Relaxed structures: Cmcm TiSi2(010) on P63/mmc Ru(0001)

6 cells of TiSi2(010) on 12 of Ru(0001), with [201] along [11-20]; the film is strained by +3.6% and −2.9% in the plane and +0.0% along its normal. The learned potential PET-MAD placed the film on the substrate, for up to three pairs of terminations. DFT then relaxed up to 6 Å on each side of the interface, with the rest of the substrate held and the rest of the film rigid, and the same atoms of each slab alone.

The interface (72 Ru, 48 Si and 24 Ti atoms), relaxed in r2SCAN+rVV10:
144
Lattice="-8.0975 0 0 2.6992 -9.3502 0 0 0 38.4" pbc="T T F"
Ru -5.397 -7.793 7.251
Ru -2.698 -7.793 7.251
Ru 0.001 -7.793 7.251
Ru -4.048 -5.455 7.251
Ru -1.349 -5.455 7.251
Ru 1.35 -5.455 7.251
Ru -5.397 -3.118 7.251
Ru -2.698 -3.118 7.251
Ru 0.001 -3.118 7.251
Ru -6.747 -0.78 7.251
Ru -4.048 -0.78 7.251
Ru -1.349 -0.78 7.251
Ru -4.049 -8.571 9.303
Ru -1.349 -8.571 9.303
Ru 1.35 -8.571 9.303
Ru -5.398 -6.233 9.303
Ru -2.699 -6.233 9.303
Ru 0 -6.233 9.303
Ru -6.748 -3.896 9.303
Ru -4.049 -3.896 9.303
Ru -1.349 -3.896 9.303
Ru -5.398 -1.558 9.303
Ru -2.699 -1.558 9.303
Ru 0 -1.558 9.303
Ru -5.399 -7.793 11.454
Ru -2.7 -7.793 11.454
Ru -0.001 -7.793 11.454
Ru -4.049 -5.455 11.454
Ru -1.35 -5.455 11.454
Ru 1.349 -5.455 11.454
Ru -5.399 -3.118 11.454
Ru -2.7 -3.118 11.454
Ru -0.001 -3.118 11.454
Ru -6.749 -0.78 11.454
Ru -4.049 -0.78 11.454
Ru -1.35 -0.78 11.454
Ru -4.046 -8.585 13.588
Ru -1.352 -8.577 13.588
Ru 1.347 -8.573 13.603
Ru -5.395 -6.235 13.603
Ru -2.697 -6.24 13.607
Ru -0.016 -6.225 13.6
Ru -6.748 -3.897 13.602
Ru -4.042 -3.908 13.594
Ru -1.346 -3.899 13.622
Ru -5.385 -1.57 13.597
Ru -2.686 -1.571 13.592
Ru 0.009 -1.563 13.603
Ru -5.399 -7.804 15.689
Ru -2.72 -7.788 15.715
Ru -0.028 -7.762 15.669
Ru -4.015 -5.471 15.711
Ru 1.314 -5.451 15.685
Ru -1.389 -5.444 15.747
Ru -5.366 -3.125 15.695
Ru -2.676 -3.137 15.733
Ru -6.717 -0.814 15.71
Ru -4.027 -0.799 15.682
Ru -1.333 -0.785 15.698
Ru -0.018 -3.096 15.751
Ru -1.339 -8.572 17.733
Ru -5.463 -6.239 17.74
Ru -4.075 -8.612 17.757
Ru 1.316 -8.529 17.769
Ru -0.027 -6.23 17.802
Ru -6.734 -3.913 17.751
Ru -4.048 -3.932 17.814
Ru -2.683 -1.531 17.771
Ru -5.331 -1.604 17.923
Ru 0.009 -1.485 17.897
Ru -2.801 -6.35 18.202
Ru -1.318 -3.825 18.219
Si 1.267 -6.878 19.749
Si -5.436 -3.413 19.788
Si -2.91 -2.866 19.835
Si -3.775 -0.54 19.752
Si 1.893 -9.239 19.943
Si -1.354 -7.435 19.885
Si -4.52 -5.755 19.9
Si 0.353 -4.526 19.884
Si -3.802 -8.044 20.026
Si -0.503 -2.281 20.049
Si -6.327 -1.115 19.959
Si -2.083 -5.127 20.087
Ti -2.365 -9.033 21.915
Ti -5.49 -7.492 21.909
Ti -0.489 -5.967 21.897
Ti -3.764 -4.337 21.908
Ti -6.896 -2.839 21.927
Ti -1.987 -1.3 21.885
Si 0.13 -8.301 22.476
Si -3.028 -6.692 22.51
Si -6.179 -5.16 22.52
Si -1.256 -3.622 22.512
Si -4.447 -2.025 22.512
Si -7.563 -0.489 22.506
Si -3.947 -8.277 24.075
Si 1.012 -6.729 24.074
Si -2.144 -5.16 24.103
Si -5.306 -3.598 24.097
Si -0.363 -2.044 24.08
Si -3.502 -0.48 24.069
Ti 1.673 -9.056 24.67
Ti -1.476 -7.498 24.67
Ti -4.625 -5.939 24.67
Ti 0.324 -4.381 24.67
Ti -2.825 -2.823 24.67
Ti -5.974 -1.264 24.67
Si -2.376 -9.056 26.647
Si -5.525 -7.498 26.647
Si -0.577 -5.939 26.647
Si -3.726 -4.381 26.647
Si -6.875 -2.823 26.647
Si -1.927 -1.264 26.647
Si 0.097 -8.277 26.659
Si -3.051 -6.719 26.659
Si -6.201 -5.16 26.659
Si -1.252 -3.602 26.659
Si -4.401 -2.044 26.659
Si -7.55 -0.485 26.659
Ti -3.952 -8.28 28.608
Ti 0.996 -6.722 28.608
Ti -2.153 -5.163 28.608
Ti -5.302 -3.605 28.608
Ti -0.354 -2.047 28.608
Ti -3.502 -0.488 28.608
Si 1.671 -9.058 29.279
Si -1.478 -7.499 29.279
Si -4.627 -5.941 29.279
Si 0.322 -4.383 29.279
Si -2.828 -2.824 29.279
Si -5.977 -1.266 29.279
Si -2.378 -9.058 30.979
Si -5.527 -7.499 30.979
Si -0.579 -5.941 30.979
Si -3.728 -4.383 30.979
Si -6.877 -2.824 30.979
Si -1.928 -1.266 30.979
Ti 0.096 -8.28 31.194
Ti -3.053 -6.721 31.194
Ti -6.202 -5.163 31.194
Ti -1.254 -3.605 31.194
Ti -4.403 -2.046 31.194
Ti -7.552 -0.488 31.194

The strained slab of Cmcm TiSi2(010) alone (48 Si and 24 Ti atoms), relaxed in r2SCAN+rVV10:
72
Lattice="-8.0975 0 0 2.6992 -9.3502 0 0 0 25.6" pbc="T T F"
Si -3.95 -8.273 7.078
Si 0.999 -6.715 7.077
Si -2.151 -5.157 7.077
Si -5.301 -3.599 7.077
Si -0.353 -2.04 7.078
Si -3.501 -0.481 7.078
Si 1.675 -9.051 7.187
Si -1.475 -7.492 7.186
Si -4.623 -5.935 7.186
Si 0.325 -4.375 7.186
Si -2.823 -2.818 7.186
Si -5.973 -1.259 7.187
Ti -2.375 -9.052 9.198
Ti -5.524 -7.493 9.198
Ti -0.576 -5.935 9.197
Ti -3.725 -4.377 9.197
Ti -6.874 -2.818 9.198
Ti -1.925 -1.26 9.198
Si 0.099 -8.272 9.679
Si -3.05 -6.714 9.679
Si -6.199 -5.156 9.679
Si -1.251 -3.597 9.679
Si -4.4 -2.039 9.679
Si -7.549 -0.48 9.679
Si -3.95 -8.272 11.294
Si 0.999 -6.714 11.294
Si -2.15 -5.156 11.294
Si -5.299 -3.597 11.294
Si -0.351 -2.039 11.294
Si -3.5 -0.481 11.294
Ti 1.674 -9.052 11.916
Ti -1.475 -7.493 11.916
Ti -4.624 -5.935 11.916
Ti 0.324 -4.376 11.916
Ti -2.825 -2.818 11.916
Ti -5.974 -1.26 11.916
Si -2.376 -9.052 13.892
Si 0.098 -8.273 13.904
Si -5.525 -7.493 13.892
Si -3.051 -6.714 13.904
Si -0.577 -5.935 13.892
Si -6.2 -5.156 13.904
Si -3.726 -4.376 13.892
Si -1.252 -3.598 13.904
Si -6.875 -2.818 13.892
Si -4.401 -2.039 13.904
Si -1.926 -1.26 13.892
Si -7.55 -0.481 13.904
Ti -3.952 -8.276 15.854
Ti 0.996 -6.717 15.854
Ti -2.153 -5.159 15.854
Ti -5.302 -3.6 15.854
Ti -0.353 -2.042 15.854
Ti -3.502 -0.484 15.854
Si 1.671 -9.053 16.524
Si -1.478 -7.495 16.524
Si -4.627 -5.936 16.524
Si 0.322 -4.378 16.524
Si -2.827 -2.82 16.524
Si -5.976 -1.261 16.524
Si -2.378 -9.053 18.225
Si -5.527 -7.495 18.225
Si -0.579 -5.936 18.225
Si -3.728 -4.378 18.225
Si -6.877 -2.82 18.225
Si -1.928 -1.261 18.225
Ti 0.096 -8.275 18.439
Ti -3.053 -6.717 18.439
Ti -6.202 -5.159 18.439
Ti -1.253 -3.6 18.439
Ti -4.402 -2.042 18.439
Ti -7.552 -0.483 18.439

The interface (72 Ru, 48 Si and 24 Ti atoms), relaxed in r2SCAN+rVV10:
144
Lattice="-8.0975 0 0 2.6992 -9.3502 0 0 0 38.4" pbc="T T F"
Ru -5.397 -7.793 7.044
Ru -2.698 -7.793 7.044
Ru 0.001 -7.793 7.044
Ru -4.048 -5.455 7.044
Ru -1.349 -5.455 7.044
Ru 1.35 -5.455 7.044
Ru -5.397 -3.118 7.044
Ru -2.698 -3.118 7.044
Ru 0.001 -3.118 7.044
Ru -6.747 -0.78 7.044
Ru -4.048 -0.78 7.044
Ru -1.349 -0.78 7.044
Ru -4.049 -8.571 9.096
Ru -1.349 -8.571 9.096
Ru 1.35 -8.571 9.096
Ru -5.398 -6.233 9.096
Ru -2.699 -6.233 9.096
Ru 0 -6.233 9.096
Ru -6.748 -3.896 9.096
Ru -4.049 -3.896 9.096
Ru -1.349 -3.896 9.096
Ru -5.398 -1.558 9.096
Ru -2.699 -1.558 9.096
Ru 0 -1.558 9.096
Ru -5.399 -7.793 11.248
Ru -2.7 -7.793 11.248
Ru -0.001 -7.793 11.248
Ru -4.049 -5.455 11.248
Ru -1.35 -5.455 11.248
Ru 1.349 -5.455 11.248
Ru -5.399 -3.118 11.248
Ru -2.7 -3.118 11.248
Ru -0.001 -3.118 11.248
Ru -6.749 -0.78 11.248
Ru -4.049 -0.78 11.248
Ru -1.35 -0.78 11.248
Ru -4.044 -8.578 13.409
Ru -1.356 -8.567 13.411
Ru 1.358 -8.58 13.402
Ru -5.383 -6.251 13.398
Ru -2.692 -6.241 13.417
Ru 0.003 -6.235 13.391
Ru -6.739 -3.905 13.385
Ru -4.028 -3.913 13.392
Ru -1.34 -3.902 13.394
Ru -5.402 -1.562 13.395
Ru -2.707 -1.557 13.399
Ru -0.001 -1.568 13.395
Ru -5.383 -7.81 15.529
Ru -0.014 -7.787 15.505
Ru -4.027 -5.474 15.521
Ru 1.387 -5.471 15.476
Ru -1.357 -5.441 15.524
Ru -5.372 -3.13 15.463
Ru -2.676 -3.122 15.502
Ru 0.022 -3.127 15.497
Ru -6.78 -0.778 15.515
Ru -4.08 -0.758 15.498
Ru -1.359 -0.795 15.512
Ru -2.718 -7.784 15.558
Ru 0.022 -6.192 17.542
Ru -5.438 -1.599 17.546
Ru 1.268 -8.632 17.565
Ru -5.434 -6.268 17.646
Ru -6.648 -3.949 17.563
Ru -1.34 -3.866 17.638
Ru -4.023 -3.846 17.563
Ru -0.051 -1.589 17.648
Ru -2.785 -1.526 17.596
Ru -4.068 -8.629 17.736
Ru -1.349 -8.546 17.678
Ru -2.673 -6.204 17.74
Si -5.719 -7.989 19.492
Si -0.931 -6.895 19.531
Si -4.216 -5.214 19.463
Si 0.441 -3.368 19.525
Si -5.138 -0.362 19.511
Si -1.742 -2.16 19.566
Ti -0.021 -9.113 20.144
Ti 1.432 -5.781 20.132
Ti -1.774 -4.622 20.137
Ti -4.718 -2.786 20.086
Ti -7.561 -0.929 20.135
Ti -3.316 -7.46 20.22
Si -0.633 -2.776 21.977
Si -1.702 -8.258 22.123
Si 0.719 -7.454 22.082
Si -4.962 -6.65 22.108
Si -0.037 -5.123 22.131
Si -5.644 -4.318 22.074
Si -3.159 -3.589 22.101
Si -6.218 -1.97 22.111
Si -3.729 -1.244 22.07
Si -1.224 -0.432 22.125
Si -4.184 -8.957 22.177
Si -2.482 -5.945 22.177
Ti 2.286 -8.225 24.128
Ti -0.856 -6.679 24.126
Ti -4.037 -5.116 24.119
Ti 0.929 -3.553 24.089
Ti -2.2 -2.004 24.086
Ti -5.331 -0.441 24.118
Si -0.185 -9.012 24.697
Si -3.334 -7.453 24.697
Si 1.614 -5.895 24.697
Si -1.535 -4.337 24.697
Si -4.684 -2.778 24.697
Si 0.264 -1.22 24.697
Si -4.233 -9.012 26.258
Si 0.715 -7.454 26.258
Si -2.434 -5.896 26.258
Si -5.583 -4.337 26.258
Si -0.634 -2.779 26.258
Si -3.783 -1.22 26.258
Ti -1.758 -8.233 26.838
Ti -4.907 -6.675 26.838
Ti 0.042 -5.116 26.838
Ti -3.107 -3.558 26.838
Ti -6.256 -2 26.838
Ti -1.308 -0.441 26.838
Si 2.291 -8.231 28.826
Si -0.858 -6.672 28.826
Si -4.007 -5.114 28.826
Si 0.941 -3.556 28.826
Si -2.208 -1.997 28.826
Si -5.357 -0.439 28.826
Si -0.183 -9.011 28.857
Si -3.332 -7.452 28.857
Si 1.616 -5.894 28.857
Si -1.533 -4.335 28.857
Si -4.681 -2.777 28.857
Si 0.267 -1.219 28.857
Ti -4.236 -9.014 30.804
Ti 0.713 -7.455 30.804
Ti -2.436 -5.897 30.804
Ti -5.585 -4.338 30.804
Ti -0.637 -2.78 30.804
Ti -3.786 -1.222 30.804
Si -1.761 -8.235 31.402
Si -4.91 -6.676 31.402
Si 0.039 -5.118 31.402
Si -3.111 -3.559 31.402
Si -6.26 -2.001 31.402
Si -1.311 -0.443 31.402

The strained slab of Cmcm TiSi2(010) alone (48 Si and 24 Ti atoms), relaxed in r2SCAN+rVV10:
72
Lattice="-8.0975 0 0 2.6992 -9.3502 0 0 0 25.6" pbc="T T F"
Si 2.291 -8.231 7.006
Si -0.858 -6.672 7.005
Si -4.007 -5.114 7.005
Si 0.942 -3.556 7.005
Si -2.207 -1.997 7.006
Si -5.356 -0.439 7.005
Ti -0.183 -9.01 7.47
Ti -3.332 -7.452 7.47
Ti 1.616 -5.893 7.47
Ti -1.533 -4.335 7.47
Ti -4.682 -2.776 7.47
Ti 0.267 -1.218 7.47
Si -4.232 -9.01 9.419
Si -1.758 -8.231 9.447
Si 0.717 -7.451 9.419
Si -4.907 -6.672 9.447
Si -2.433 -5.893 9.419
Si 0.042 -5.114 9.447
Si -5.582 -4.335 9.419
Si -3.107 -3.556 9.447
Si -0.633 -2.776 9.419
Si -6.256 -1.997 9.447
Si -3.782 -1.218 9.419
Si -1.308 -0.439 9.447
Ti 2.291 -8.231 11.432
Ti -0.858 -6.672 11.432
Ti -4.007 -5.114 11.432
Ti 0.941 -3.555 11.432
Ti -2.208 -1.997 11.432
Ti -5.357 -0.439 11.432
Si -0.184 -9.01 12.024
Si -3.333 -7.451 12.024
Si 1.616 -5.893 12.024
Si -1.533 -4.335 12.024
Si -4.682 -2.776 12.024
Si 0.266 -1.218 12.024
Si -4.231 -9.01 13.585
Si 0.717 -7.452 13.585
Si -2.432 -5.894 13.585
Si -5.581 -4.335 13.585
Si -0.632 -2.777 13.585
Si -3.782 -1.219 13.585
Ti -1.756 -8.231 14.165
Ti -4.905 -6.673 14.165
Ti 0.043 -5.115 14.165
Ti -3.106 -3.556 14.165
Ti -6.255 -1.998 14.165
Ti -1.306 -0.44 14.165
Si -0.181 -9.009 16.183
Si 2.292 -8.229 16.153
Si -3.33 -7.45 16.183
Si -0.857 -6.67 16.153
Si 1.618 -5.892 16.183
Si -4.006 -5.112 16.153
Si -1.531 -4.333 16.183
Si 0.943 -3.554 16.153
Si -4.68 -2.775 16.183
Si -2.206 -1.995 16.153
Si 0.269 -1.217 16.183
Si -5.355 -0.437 16.153
Ti -4.234 -9.012 18.13
Ti 0.714 -7.453 18.13
Ti -2.435 -5.895 18.13
Ti -5.584 -4.337 18.13
Ti -0.635 -2.778 18.13
Ti -3.784 -1.22 18.13
Si -1.759 -8.233 18.729
Si -4.908 -6.674 18.729
Si 0.04 -5.116 18.729
Si -3.109 -3.558 18.729
Si -6.258 -1.999 18.729
Si -1.309 -0.441 18.729

The interface (72 Ru, 48 Si and 24 Ti atoms), relaxed in r2SCAN+rVV10:
144
Lattice="-8.0975 0 0 2.6992 -9.3502 0 0 0 38.4" pbc="T T F"
Ru -5.397 -7.793 7.229
Ru -2.698 -7.793 7.229
Ru 0.001 -7.793 7.229
Ru -4.048 -5.455 7.229
Ru -1.349 -5.455 7.229
Ru 1.35 -5.455 7.229
Ru -5.397 -3.118 7.229
Ru -2.698 -3.118 7.229
Ru 0.001 -3.118 7.229
Ru -6.747 -0.78 7.229
Ru -4.048 -0.78 7.229
Ru -1.349 -0.78 7.229
Ru -4.049 -8.571 9.281
Ru -1.349 -8.571 9.281
Ru 1.35 -8.571 9.281
Ru -5.398 -6.233 9.281
Ru -2.699 -6.233 9.281
Ru 0 -6.233 9.281
Ru -6.748 -3.896 9.281
Ru -4.049 -3.896 9.281
Ru -1.349 -3.896 9.281
Ru -5.398 -1.558 9.281
Ru -2.699 -1.558 9.281
Ru 0 -1.558 9.281
Ru -5.399 -7.793 11.432
Ru -2.7 -7.793 11.432
Ru -0.001 -7.793 11.432
Ru -4.049 -5.455 11.432
Ru -1.35 -5.455 11.432
Ru 1.349 -5.455 11.432
Ru -5.399 -3.118 11.432
Ru -2.7 -3.118 11.432
Ru -0.001 -3.118 11.432
Ru -6.749 -0.78 11.432
Ru -4.049 -0.78 11.432
Ru -1.35 -0.78 11.432
Ru -4.052 -8.578 13.574
Ru -1.343 -8.58 13.57
Ru 1.353 -8.585 13.59
Ru -5.402 -6.241 13.591
Ru -2.704 -6.237 13.585
Ru -0.002 -6.245 13.573
Ru -6.741 -3.906 13.591
Ru -4.054 -3.899 13.582
Ru -1.35 -3.898 13.594
Ru -5.385 -1.579 13.583
Ru -2.691 -1.571 13.587
Ru -0.006 -1.57 13.582
Ru -2.708 -7.793 15.64
Ru -6.735 -0.795 15.629
Ru -5.411 -7.809 15.711
Ru 0.025 -7.817 15.698
Ru 1.337 -5.471 15.694
Ru -4.063 -5.44 15.717
Ru -1.371 -5.446 15.662
Ru -5.403 -3.135 15.716
Ru -2.718 -3.132 15.736
Ru 0.004 -3.126 15.68
Ru -4.027 -0.789 15.689
Ru -1.342 -0.78 15.732
Ru -4.014 -8.612 17.712
Ru -1.365 -8.534 17.716
Ru -0.055 -6.263 17.721
Ru 0.064 -1.573 17.745
Ru -5.393 -6.246 17.81
Ru -2.74 -6.249 17.813
Ru -6.8 -3.944 17.837
Ru -1.344 -3.877 17.83
Ru -2.7 -1.587 17.837
Ru -5.38 -1.546 17.794
Ru -4.043 -3.934 17.904
Ru 1.333 -8.569 18.069
Ti -4.368 -7.674 19.943
Ti 0.839 -6.187 19.942
Ti -0.871 -1.522 19.943
Si -6.453 -0.703 19.872
Ti -3.8 -0.097 19.935
Si -1.698 -7.049 19.951
Ti -2.446 -4.689 19.993
Ti -5.656 -3.039 19.968
Si -0.007 -3.857 20.108
Si -4.89 -5.335 20.16
Si -3.211 -2.394 20.291
Si 1.318 -8.538 20.532
Si -2.719 -8.56 21.741
Si -0.872 -5.463 21.826
Si -7.246 -2.274 21.818
Si -5.83 -6.937 22.002
Si -4.075 -3.891 22
Si -2.3 -0.794 22.02
Ti -5.204 -9.318 22.597
Ti -0.237 -7.777 22.598
Ti -3.366 -6.227 22.579
Ti -6.54 -4.62 22.581
Ti -1.59 -3.122 22.588
Ti -4.758 -1.538 22.583
Si -1.154 -9.335 24.547
Si -4.278 -7.766 24.546
Si 0.659 -6.208 24.545
Si -2.483 -4.661 24.549
Si -5.649 -3.093 24.55
Si -0.692 -1.542 24.548
Si 1.333 -8.55 24.585
Si -1.809 -6.996 24.564
Si -4.96 -5.429 24.571
Si -0.017 -3.874 24.57
Si -3.172 -2.324 24.574
Si -6.321 -0.755 24.564
Ti -2.716 -8.55 26.556
Ti -5.865 -6.992 26.556
Ti -0.916 -5.434 26.556
Ti -4.065 -3.875 26.556
Ti -7.214 -2.317 26.556
Ti -2.266 -0.758 26.556
Si -5.187 -9.329 27.175
Si -0.238 -7.77 27.175
Si -3.387 -6.212 27.175
Si -6.536 -4.654 27.175
Si -1.588 -3.095 27.175
Si -4.737 -1.537 27.175
Si -1.138 -9.329 28.766
Si -4.287 -7.771 28.766
Si 0.661 -6.212 28.766
Si -2.488 -4.654 28.766
Si -5.637 -3.096 28.766
Si -0.688 -1.537 28.766
Ti 1.335 -8.551 29.287
Ti -1.814 -6.993 29.287
Ti -4.963 -5.435 29.287
Ti -0.015 -3.876 29.287
Ti -3.164 -2.318 29.287
Ti -6.313 -0.759 29.287
Si -5.19 -9.331 31.313
Si -2.705 -8.551 31.291
Si -0.242 -7.773 31.313
Si -5.854 -6.992 31.291
Si -3.391 -6.214 31.313
Si -0.906 -5.434 31.291
Si -6.54 -4.656 31.313
Si -4.055 -3.876 31.291
Si -1.591 -3.098 31.313
Si -7.204 -2.317 31.291
Si -4.74 -1.539 31.313
Si -2.255 -0.759 31.291

The strained slab of Cmcm TiSi2(010) alone (48 Si and 24 Ti atoms), relaxed in r2SCAN+rVV10:
72
Lattice="-8.0975 0 0 2.6992 -9.3502 0 0 0 25.6" pbc="T T F"
Ti -1.125 -9.346 7.111
Ti -4.275 -7.79 7.111
Ti 0.675 -6.231 7.112
Ti -2.473 -4.67 7.111
Ti -5.623 -3.114 7.109
Ti -0.677 -1.557 7.11
Si 1.349 -8.569 7.285
Si -1.8 -7.009 7.301
Si -4.949 -5.451 7.302
Si 0 -3.893 7.287
Si -3.15 -2.334 7.284
Si -6.299 -0.777 7.305
Si -2.7 -8.567 9.025
Si -5.849 -7.013 9.023
Si -0.899 -5.449 9.023
Si -4.048 -3.89 9.022
Si -7.199 -2.338 9.023
Si -2.251 -0.776 9.02
Ti -5.174 -9.349 9.71
Ti -0.226 -7.788 9.71
Ti -3.374 -6.229 9.71
Ti -6.522 -4.673 9.71
Ti -1.575 -3.113 9.711
Ti -4.725 -1.554 9.71
Si -1.125 -9.347 11.67
Si 1.349 -8.568 11.697
Si -4.274 -7.789 11.67
Si -1.8 -7.009 11.697
Si 0.674 -6.23 11.67
Si -4.949 -5.451 11.697
Si -2.475 -4.671 11.67
Si 0 -3.893 11.697
Si -5.624 -3.114 11.67
Si -3.15 -2.334 11.697
Si -0.675 -1.555 11.67
Si -6.299 -0.776 11.697
Ti -2.7 -8.568 13.678
Ti -5.849 -7.01 13.678
Ti -0.901 -5.451 13.678
Ti -4.05 -3.893 13.678
Ti -7.199 -2.334 13.678
Ti -2.25 -0.776 13.678
Si -5.171 -9.346 14.297
Si -0.223 -7.788 14.297
Si -3.372 -6.23 14.297
Si -6.521 -4.671 14.297
Si -1.572 -3.113 14.297
Si -4.721 -1.554 14.297
Si -1.123 -9.347 15.888
Si -4.272 -7.788 15.888
Si 0.677 -6.23 15.888
Si -2.472 -4.672 15.888
Si -5.621 -3.113 15.888
Si -0.673 -1.555 15.888
Ti 1.35 -8.569 16.409
Ti -1.799 -7.011 16.409
Ti -4.948 -5.452 16.409
Ti 0.001 -3.894 16.409
Ti -3.148 -2.336 16.409
Ti -6.297 -0.777 16.409
Si -5.175 -9.349 18.435
Si -2.689 -8.568 18.413
Si -0.226 -7.79 18.435
Si -5.838 -7.01 18.413
Si -3.375 -6.232 18.435
Si -0.89 -5.452 18.413
Si -6.524 -4.674 18.435
Si -4.039 -3.893 18.413
Si -1.576 -3.115 18.435
Si -7.188 -2.335 18.413
Si -4.725 -1.557 18.435
Si -2.239 -0.777 18.413
